Relaxed structures: F-43m BAs(110) on Fd-3m MgAl2O4(110)

3 cells of BAs(110) on 1 of MgAl2O4(110), with [1-1-2] along [1-10]; the film is strained by −2.6% and −2.6% in the plane and +1.0% along its normal. The learned potential PET-MAD placed the film on the substrate, for up to three pairs of terminations. DFT then relaxed up to 6 Å on each side of the interface, with the rest of the substrate held and the rest of the film rigid, and the same atoms of each slab alone.

The strained slab of F-43m BAs(110) alone (42 As and 42 B atoms), relaxed in r2SCAN+rVV10:
84
Lattice="5.7005 0 0 0 8.0617 0 0 0 35.84" pbc="T T F"
As 0.215 1.308 6.612
As 4.014 3.996 6.612
As 2.114 6.682 6.611
B 1.983 0.542 7.178
B 0.082 3.231 7.178
B 3.883 5.918 7.177
B 5.083 0.719 8.516
As 3.174 1.385 8.538
B 3.183 3.407 8.516
As 1.274 4.072 8.538
B 1.283 6.093 8.516
As 5.074 6.759 8.538
As 0.317 1.379 10.23
As 4.118 4.067 10.23
As 2.217 6.754 10.229
B 2.232 0.717 10.259
B 0.332 3.405 10.259
B 4.132 6.092 10.259
B 5.088 0.721 11.948
As 3.174 1.382 11.947
B 3.188 3.408 11.948
As 1.274 4.069 11.947
B 1.288 6.096 11.948
As 5.074 6.756 11.947
B 2.238 0.721 13.654
As 0.324 1.382 13.654
B 0.338 3.408 13.654
As 4.124 4.069 13.654
B 4.138 6.096 13.654
As 2.224 6.756 13.654
B 5.088 0.721 15.361
As 3.174 1.382 15.36
B 3.188 3.408 15.361
As 1.274 4.069 15.36
B 1.288 6.096 15.361
As 5.074 6.756 15.36
B 2.238 0.721 17.067
As 0.324 1.382 17.066
B 0.338 3.408 17.067
As 4.124 4.069 17.066
B 4.138 6.096 17.067
As 2.224 6.756 17.066
B 5.088 0.721 18.774
As 3.174 1.382 18.773
B 3.188 3.408 18.774
As 1.274 4.069 18.773
B 1.288 6.096 18.774
As 5.074 6.756 18.773
B 2.238 0.721 20.48
As 0.324 1.382 20.479
B 0.338 3.408 20.48
As 4.124 4.069 20.479
B 4.138 6.096 20.48
As 2.224 6.756 20.479
B 5.088 0.721 22.186
As 3.174 1.382 22.186
B 3.188 3.408 22.186
As 1.274 4.069 22.186
B 1.288 6.096 22.186
As 5.074 6.756 22.186
B 2.238 0.721 23.893
As 0.324 1.382 23.892
B 0.338 3.408 23.893
As 4.124 4.069 23.892
B 4.138 6.096 23.893
As 2.224 6.756 23.892
B 5.089 0.717 25.578
As 3.172 1.375 25.602
B 3.189 3.404 25.578
As 1.272 4.062 25.602
B 1.289 6.091 25.578
As 5.072 6.749 25.602
B 2.237 0.715 27.327
As 0.329 1.38 27.297
B 0.337 3.402 27.327
As 4.13 4.068 27.297
B 4.137 6.09 27.327
As 2.229 6.755 27.297
B 4.845 0.55 28.653
B 2.945 3.237 28.653
B 1.045 5.924 28.653
As 3.079 1.314 29.214
As 1.179 4.002 29.214
As 4.979 6.689 29.214
